Relaxed surfaces of YMgCo2Ni2 (Imm2)

Miller indices refer to the conventional cell with roughly a = 4.9 Å, b = 4.9 Å, c = 7.0 Å. A slab's termination, or an adsorbate's site, needn't be the most stable one. Unless it was free, the lattice is the bulk crystal's, which may come from another functional.

A (011) slab (12 Co, 6 Mg, 12 Ni and 6 Y atoms, net moment 22.3 μB), relaxed in r2SCAN with the first 14 atoms held:
36
Lattice="4.9542 0 0 0.2024 8.4608 0 0 0 27.5958" pbc="T T F"
Ni 2.457 4.162 11.749
Ni 5.036 8.393 11.749
Y 2.386 1.34 12.28
Y 4.964 5.57 12.28
Co 4.833 1.308 13.807
Ni 1.156 3.431 13.819
Co 3.632 3.446 13.807
Co 2.457 5.538 13.807
Co 1.256 7.676 13.807
Ni 3.734 7.662 13.819
Mg 2.304 1.294 15.328
Mg 4.883 5.525 15.328
Ni 4.834 2.715 15.847
Ni 2.458 6.945 15.847
Ni 2.416 1.347 7.883
Y 4.887 2.779 8.092
Y 2.475 6.936 8.148
Ni 1.114 0.612 9.742
Co 3.616 0.602 9.71
Co 2.414 2.778 9.692
Co 1.197 4.881 9.697
Ni 3.707 4.877 9.728
Co 4.98 6.941 9.71
Mg 4.883 2.74 11.168
Mg 2.494 6.967 11.185
Y 2.392 4.131 16.376
Y 4.939 8.339 16.377
Co 1.042 2.035 17.94
Ni 3.571 2.021 17.894
Ni 1.165 6.214 17.905
Co 4.852 4.141 17.961
Co 3.666 6.222 17.988
Co 2.462 8.273 17.98
Mg 2.351 4.103 19.372
Mg 4.972 8.396 19.412
Ni 2.302 1.304 19.707

A (011) slab (6 Co, 3 Mg, 6 Ni and 3 Y atoms, net moment 11 μB), relaxed in r2SCAN with the first 8 atoms held:
18
Lattice="4.8519 0 0 2.426 4.3196 0 0 0 27.0644" pbc="T T F"
Ni 4.852 2.817 11.217
Y 2.426 1.372 11.749
Ni 4.852 1.324 13.287
Co 3.652 3.49 13.276
Co 6.052 3.49 13.276
Mg 2.426 1.279 14.797
Ni 2.426 4.181 15.316
Y 4.852 2.736 15.847
Y 2.426 4.262 7.668
Co 1.23 2.088 9.168
Co 3.622 2.088 9.168
Ni 4.852 4.26 9.187
Mg 2.426 4.229 10.663
Co 1.183 0.542 17.422
Co 3.668 0.542 17.422
Ni 2.426 2.732 17.364
Mg 4.852 2.742 18.904
Ni 2.426 1.297 19.196

A (101) slab (12 Co, 6 Mg, 12 Ni and 6 Y atoms, net moment 23 μB), relaxed in r2SCAN with the first 14 atoms held:
36
Lattice="4.9542 0 0 -0.1999 8.6933 0 0 0 27.267" pbc="T T F"
Co 2.299 4.3 11.639
Co 4.676 8.647 11.639
Mg 4.827 2.862 12.133
Mg 2.25 7.208 12.133
Ni 3.599 0.65 13.645
Ni 2.297 2.845 13.645
Ni 1.021 4.997 13.645
Ni 4.674 7.192 13.645
Co 1.122 0.665 13.655
Co 3.5 5.012 13.655
Y 4.745 2.813 15.15
Y 2.167 7.16 15.15
Co 2.298 1.362 15.628
Co 4.675 5.709 15.628
Co 2.309 7.258 7.861
Mg 2.47 1.41 8.207
Mg 4.758 5.84 8.169
Co 1.154 3.606 9.558
Ni 2.305 5.745 9.618
Co 3.582 8.031 9.6
Ni -0.024 1.491 9.689
Ni 3.636 3.599 9.671
Ni 1.023 7.984 9.655
Y 2.394 1.418 11.173
Y 4.758 5.759 11.167
Mg 2.249 4.279 16.129
Mg 4.624 8.608 16.164
Ni 1.012 2.08 17.591
Co 3.535 2.103 17.614
Ni 4.67 4.224 17.6
Ni 3.42 6.393 17.645
Ni 2.107 8.64 17.645
Co 0.887 6.4 17.658
Y 2.155 4.126 19.109
Y 4.783 0.029 19.185
Co 2.126 7.126 19.432

A (001) slab (12 Co, 6 Mg, 12 Ni and 6 Y atoms, net moment 21.8 μB), relaxed in r2SCAN with the first 16 atoms held:
36
Lattice="4.8519 0 0 0 10.1063 0 0 0 25.8108" pbc="T T F"
Co 1.2 2.527 11.154
Co 3.652 2.527 11.154
Co 1.2 7.58 11.154
Co 3.652 7.58 11.154
Y 0 0 12.046
Y 0 5.053 12.046
Ni 2.426 1.276 12.907
Ni 2.426 3.777 12.907
Ni 2.426 6.329 12.907
Ni 2.426 8.83 12.907
Mg 0 2.527 13.753
Mg 0 7.58 13.753
Co 1.226 0 14.657
Co 3.626 0 14.657
Co 1.226 5.053 14.657
Co 3.626 5.053 14.657
Co 1.246 10.105 7.829
Co 3.605 10.105 7.829
Y 2.426 2.583 8.428
Y 2.426 7.523 8.423
Ni 0 1.286 9.44
Ni 0 8.819 9.44
Ni 0 3.865 9.54
Ni 0 6.241 9.539
Mg 2.426 0 10.257
Mg 2.426 5.055 10.29
Y 2.426 2.535 15.545
Y 2.426 7.578 15.578
Ni 0 6.343 16.271
Ni 0 8.82 16.268
Ni 0 1.145 16.428
Ni 0 3.919 16.434
Mg 2.426 0.089 17.394
Mg 2.426 4.969 17.406
Co 1.21 2.528 17.982
Co 3.641 2.528 17.982

A (110) slab (12 Co, 6 Mg, 12 Ni and 6 Y atoms, net moment 21.3 μB), relaxed in r2SCAN:
36
Lattice="7.0054 0 0 0 7.0072 0 0 0 25.7994" pbc="T T F"
Mg 1.803 5.232 7.731
Co 4.363 4.493 8.602
Co 1.006 0.777 8.68
Ni 2.567 2.709 8.714
Ni 6.296 5.98 8.705
Y 3.869 0.24 9.16
Y 6.942 3.329 9.309
Co 2.775 4.446 10.281
Ni 1.119 6.1 10.28
Co 6.323 0.82 10.36
Ni 4.486 2.691 10.365
Mg 1.974 1.765 11.112
Mg 5.458 5.308 11.137
Co 4.621 0.884 12.003
Ni 6.364 2.648 12.04
Co 1.1 4.352 12.006
Ni 2.922 6.162 11.997
Y 0.324 0.015 12.886
Y 3.748 3.518 12.913
Co 2.972 0.848 13.793
Ni 1.15 2.659 13.802
Co 6.456 4.387 13.796
Ni 4.713 6.151 13.759
Mg 5.62 1.804 14.662
Mg 2.097 5.269 14.687
Co 4.754 4.324 15.44
Ni 6.591 6.195 15.435
Co 1.297 0.943 15.518
Ni 2.953 2.597 15.52
Y 4.135 6.833 16.491
Y 0.203 3.744 16.64
Ni 4.781 2.476 17.094
Co 3.066 4.281 17.119
Ni 1.505 6.212 17.085
Co 6.714 0.989 17.197
Mg 2.269 1.728 18.069

A (013) slab (10 Co, 5 Mg, 10 Ni and 5 Y atoms, net moment 18.6 μB), relaxed in r2SCAN with the first 11 atoms held:
30
Lattice="4.8519 0 0 2.426 8.3503 0 0 0 25.0738" pbc="T T F"
Co 1.226 4.04 10.824
Co 3.626 4.04 10.824
Ni 4.852 8.227 10.82
Mg 4.852 1.367 11.063
Ni 4.852 5.911 11.89
Y 2.426 2.121 12.694
Ni 4.852 3.64 12.94
Co 3.652 7.803 12.944
Co 6.052 7.803 12.944
Mg 2.426 5.131 13.183
Ni 4.852 1.324 14.011
Ni 2.426 6.77 7.912
Y 4.852 2.825 8.328
Co 1.23 0.25 8.739
Co 3.622 0.25 8.739
Mg 4.852 6.034 8.743
Ni 2.426 4.538 8.808
Ni 2.426 2.155 9.767
Y 2.426 6.696 10.573
Y 4.852 5.9 14.776
Ni 2.426 7.49 15.047
Co 1.18 3.2 15.084
Co 3.672 3.2 15.084
Mg 2.426 0.593 15.342
Ni 2.426 5.055 16.141
Ni 2.426 2.824 17.033
Co 3.631 6.94 17.04
Co 6.073 6.94 17.04
Y 4.852 1.272 17.124
Mg 4.852 4.468 17.484

A (121) slab (10 Co, 5 Mg, 10 Ni and 5 Y atoms, net moment 18.4 μB), relaxed in r2SCAN with the first 11 atoms held:
30
Lattice="4.9542 0 0 -2.3746 8.1233 0 0 0 25.1575" pbc="T T F"
Co 1.325 1.057 10.84
Ni 0.124 5.13 10.836
Ni 3.801 1.064 10.857
Mg 2.653 6.618 11.104
Co 0.124 2.903 11.919
Y 0.195 7.298 12.719
Ni 0.122 0.659 12.97
Co -1.051 4.709 12.975
Ni 1.425 4.716 12.992
Mg 2.652 2.147 13.239
Co 2.702 6.555 14.053
Co 2.519 3.747 7.85
Y -2.322 8.069 8.309
Ni 2.509 1.558 8.808
Mg 0.051 3.072 8.809
Co 1.267 5.569 8.755
Ni -1.219 5.57 8.858
Co 0.119 7.422 9.75
Y 2.567 3.655 10.591
Y 0.205 2.83 14.824
Ni 1.381 0.213 15.142
Co 3.91 0.214 15.135
Ni 2.691 4.38 15.088
Mg 0.272 5.818 15.392
Co 2.708 2.016 16.246
Ni -0.882 3.893 17.045
Co 1.542 3.822 17.074
Y 2.799 6.464 17.148
Ni 0.354 7.993 17.122
Mg 0.147 1.477 17.61

A (211) slab (12 Co, 6 Mg, 12 Ni and 6 Y atoms, net moment 22.1 μB), relaxed in r2SCAN with the first 12 atoms held:
36
Lattice="4.9542 0 0 2.5758 8.3053 0 0 0 27.0572" pbc="T T F"
Mg 0.127 0.125 11.825
Co 2.655 1.623 12.083
Ni 3.931 5.764 12.09
Co 6.408 5.772 12.106
Y 5.163 3.126 12.36
Ni 5.233 7.689 13.144
Mg 2.704 3.937 13.913
Co 1.455 1.279 14.194
Ni 3.933 1.271 14.177
Co 5.233 5.436 14.171
Y 2.785 6.938 14.448
Ni 5.234 3.196 15.232
Mg 2.611 0.668 7.574
Co 5.027 2.201 8.016
Y 2.569 3.868 8.005
Co 3.815 6.542 8.064
Ni 6.237 6.492 8.117
Ni 0.057 0.073 8.991
Mg 5.087 4.602 9.721
Ni 1.377 1.998 9.966
Co 3.783 2.007 9.98
Co 2.646 6.059 10.019
Y 5.132 7.638 10.3
Ni 2.655 3.883 11.003
Mg 5.279 7.733 16.032
Co 5.222 0.943 16.22
Co 4.09 5.104 16.322
Ni 6.478 5.125 16.319
Y 2.789 2.473 16.504
Ni 2.848 6.978 17.361
Ni 1.609 0.592 18.22
Co 2.852 4.683 18.241
Co 4.127 0.601 18.323
Mg 5.303 3.127 18.343
Y 5.306 6.385 18.768
Ni 2.845 2.451 19.114

A (103) slab (10 Co, 5 Mg, 10 Ni and 5 Y atoms, net moment 18.7 μB), relaxed in r2SCAN with the first 11 atoms held:
30
Lattice="5.0532 0 0 -2.5266 8.0773 0 0 0 25.0645" pbc="T T F"
Co 0 4.339 11.101
Mg 2.527 7.998 11.859
Ni 1.251 2.474 12.149
Ni 3.803 2.474 12.149
Co 0 6.502 12.142
Y 2.527 5.033 12.425
Co 2.527 0.634 13.205
Mg 0 4.293 13.964
Co 2.527 2.796 14.246
Ni -1.251 6.846 14.253
Ni 1.251 6.846 14.253
Mg 0 7.496 7.55
Y 0 4.339 8.032
Co 2.527 6.016 8.014
Ni 1.323 1.808 8.141
Ni 3.73 1.808 8.141
Co 0 0.02 8.945
Mg 2.527 3.638 9.739
Ni -1.252 6.126 9.992
Ni 1.252 6.126 9.992
Co 0 2.2 10.065
Y 2.527 0.635 10.347
Y 0 1.308 14.506
Co 2.527 5.071 15.35
Ni 1.263 3.139 16.194
Ni 3.79 3.139 16.194
Mg 2.527 0.684 16.275
Co 2.527 7.24 16.29
Y 0 5.563 16.76
Co 0 1.406 17.247

A (031) slab (14 Co, 7 Mg, 14 Ni and 7 Y atoms, net moment 25.6 μB), relaxed in r2SCAN with the first 16 atoms held:
42
Lattice="4.8519 0 0 2.426 10.8102 0 0 0 26.5683" pbc="T T F"
Co 3.652 5.365 11.536
Co 6.052 5.365 11.536
Ni 4.852 10.774 11.524
Mg 4.852 7.893 12.143
Ni 4.852 3.365 12.367
Y 2.426 9.639 12.563
Co 1.226 1.368 13.174
Co 3.626 1.368 13.174
Ni 2.426 6.777 13.161
Mg 2.426 3.895 13.781
Ni 4.852 10.178 14.005
Y 4.852 5.642 14.201
Ni 4.852 2.78 14.799
Co 3.626 8.181 14.811
Co 6.078 8.181 14.811
Mg 2.426 10.709 15.419
Y 2.426 10.634 7.696
Ni 2.426 7.865 8.436
Co 1.238 2.457 8.46
Co 3.613 2.456 8.46
Mg 2.426 4.969 8.714
Ni 2.426 0.472 9.106
Y 4.852 6.919 9.125
Ni 4.852 4.046 9.828
Co 3.618 9.358 9.928
Co 6.086 9.358 9.928
Mg 4.852 1.047 10.504
Ni 2.426 7.331 10.753
Y 2.426 2.835 10.94
Ni 2.426 6.205 15.626
Y 2.426 1.659 15.808
Ni 4.852 9.544 16.415
Co 1.187 4.187 16.486
Co 3.665 4.187 16.486
Ni 4.852 2.202 17.279
Mg 4.852 6.497 17.3
Y 2.426 8.425 17.552
Ni 2.426 5.543 17.923
Co 1.245 0.294 17.958
Co 3.607 0.294 17.957
Mg 2.426 2.843 18.594
Ni 4.852 9.203 18.736

A (100) slab (10 Co, 5 Mg, 10 Ni and 5 Y atoms, net moment 19 μB), relaxed in r2SCAN:
30
Lattice="5.0532 0 0 0 7.0072 0 0 0 27.4561" pbc="T T F"
Co 0 4.187 7.844
Y 0 0.109 8.685
Mg 2.527 5.063 8.705
Ni 1.282 2.635 9.09
Ni 3.771 2.635 9.09
Co 2.527 0.865 10.041
Co 0 4.487 10.122
Ni 1.272 6.196 11.21
Ni 3.781 6.196 11.21
Mg 0 1.768 11.288
Y 2.527 3.55 11.385
Co 2.527 0.898 12.519
Co 0 4.401 12.503
Ni 1.243 2.633 13.728
Ni 3.81 2.633 13.728
Mg 2.527 5.362 13.728
Y 0 6.98 13.728
Co 2.527 0.898 14.937
Co 0 4.401 14.954
Y 2.527 3.55 16.071
Mg 0 1.768 16.168
Ni 1.272 6.196 16.246
Ni 3.781 6.196 16.246
Co 0 4.487 17.334
Co 2.527 0.865 17.415
Ni 1.282 2.635 18.366
Ni 3.771 2.635 18.366
Y 0 0.109 18.771
Mg 2.527 5.063 18.751
Co 0 4.187 19.612

A (112) slab (10 Co, 5 Mg, 10 Ni and 5 Y atoms, net moment 17.8 μB), relaxed in r2SCAN with the first 12 atoms held:
30
Lattice="4.9542 0 0 -0.2012 7.0025 0 0 0 26.4569" pbc="T T F"
Ni 4.874 2.457 11.379
Co 2.298 5.94 11.377
Ni 1.221 0.653 12.629
Co 3.7 0.671 12.629
Y 2.367 3.287 12.634
Mg -0.129 5.039 12.602
Co 4.875 2.368 13.853
Ni 2.296 5.887 13.855
Mg 2.449 1.467 15.078
Co 1.121 4.101 15.105
Ni 3.597 4.083 15.105
Y 4.743 6.718 15.11
Y 2.391 3.301 7.544
Mg -0.107 5.321 7.684
Ni 1.26 0.762 7.929
Co 3.735 0.784 7.889
Ni 2.304 5.919 8.842
Co -0.057 2.57 8.851
Mg 2.459 1.64 10.122
Co 1.141 4.217 10.113
Ni 3.589 4.186 10.11
Y 4.747 6.861 10.204
Ni 4.874 2.378 16.319
Co 2.292 5.771 16.315
Ni 1.218 0.537 17.477
Co 3.677 0.52 17.498
Y 2.382 3.158 17.664
Mg -0.131 5.125 17.882
Co 4.858 2.115 18.646
Ni 2.341 5.864 18.617
